Relaxed surfaces of CdZnTeSe (R3m)

Miller indices refer to the conventional cell with roughly a = 4.4 Å, c = 21.4 Å. A slab's termination, or an adsorbate's site, needn't be the most stable one. Unless it was free, the lattice is the bulk crystal's, which may come from another functional.

A (11-20) slab (7 Cd, 7 Se, 7 Te and 7 Zn atoms), relaxed in r2SCAN+rVV10:
28
Lattice="7.4549 0 0 -2.4892 7.0338 0 0 0 27.3033" pbc="T T F"
Se -0.003 2.678 7.001
Te 2.25 6.124 6.98
Cd 7.15 0.21 7.72
Zn 2.033 3.666 7.71
Cd -1.157 3.47 9.225
Zn 1.169 6.908 9.235
Te 3.64 2.524 9.371
Se -1.147 6.115 9.382
Se 0.065 2.613 11.462
Zn 2.374 3.419 11.517
Te 2.369 6.062 11.47
Cd -2.425 6.995 11.537
Te 3.621 2.535 13.652
Cd -1.17 3.457 13.652
Se -1.142 6.106 13.652
Zn 1.155 6.932 13.652
Se 0.065 2.613 15.841
Zn 2.374 3.419 15.786
Te 2.369 6.062 15.833
Cd -2.425 6.995 15.766
Te 3.64 2.524 17.932
Se -1.147 6.115 17.921
Cd -1.157 3.47 18.078
Zn 1.169 6.908 18.069
Cd 7.15 0.21 19.584
Zn 2.033 3.666 19.593
Se -0.003 2.678 20.302
Te 2.25 6.124 20.323

A (01-18) slab (7 Cd, 7 Se, 7 Te and 7 Zn atoms), relaxed in r2SCAN+rVV10 with the first 12 atoms held:
28
Lattice="4.3078 0 0 0 12.1803 0 0 0 27.4593" pbc="T T F"
Zn 2.154 2.929 11.499
Te 0 4.449 11.495
Cd 2.154 9.119 11.64
Se 0 10.655 11.659
Te 2.154 1.402 13.648
Zn 0 12.062 13.652
Cd 0 6.072 13.793
Se 2.154 7.608 13.812
Zn 2.154 9.015 15.804
Te 0 10.535 15.8
Cd 2.154 3.025 15.945
Se 0 4.561 15.964
Te 0 10.666 7.005
Se 0 4.693 7.167
Zn 2.154 9.46 7.748
Cd 2.154 3.458 7.863
Zn 0 5.919 9.256
Te 2.154 7.46 9.371
Cd 0 12.095 9.416
Se 2.154 1.476 9.532
Te 2.154 7.447 17.92
Zn 0 5.906 18.035
Se 2.154 1.472 18.087
Cd 0 12.093 18.196
Zn 2.154 3.333 19.576
Cd 2.154 9.537 19.734
Te 0 4.555 20.282
Se 0 10.767 20.457

A (01-15) slab (6 Cd, 6 Se, 6 Te and 6 Zn atoms), relaxed in r2SCAN+rVV10 with the first 10 atoms held:
24
Lattice="4.3078 0 0 2.1539 9.3835 0 0 0 29.9667" pbc="T T F"
Zn 2.154 5.295 11.6
Se 4.308 0.997 12.778
Cd 4.308 8.881 13.112
Te 2.154 4.302 14.042
Zn 4.308 2.823 14.394
Se 4.308 7.908 15.572
Cd 2.154 6.409 15.906
Te 4.308 1.83 16.836
Zn 2.154 0.351 17.189
Se 2.154 5.436 18.366
Se 4.308 5.977 7.071
Cd 2.154 4.972 8.023
Te 2.154 9.282 8.236
Zn 4.308 7.826 8.669
Se 2.154 3.392 10.107
Cd 4.308 1.817 10.17
Te 4.308 6.787 11.246
Cd 4.308 3.944 18.61
Te 4.308 8.634 19.607
Zn 2.154 7.167 20.08
Cd 2.154 1.631 20.901
Se 4.308 3.033 21.246
Zn 4.308 5.219 22.22
Te 2.154 6.532 22.648
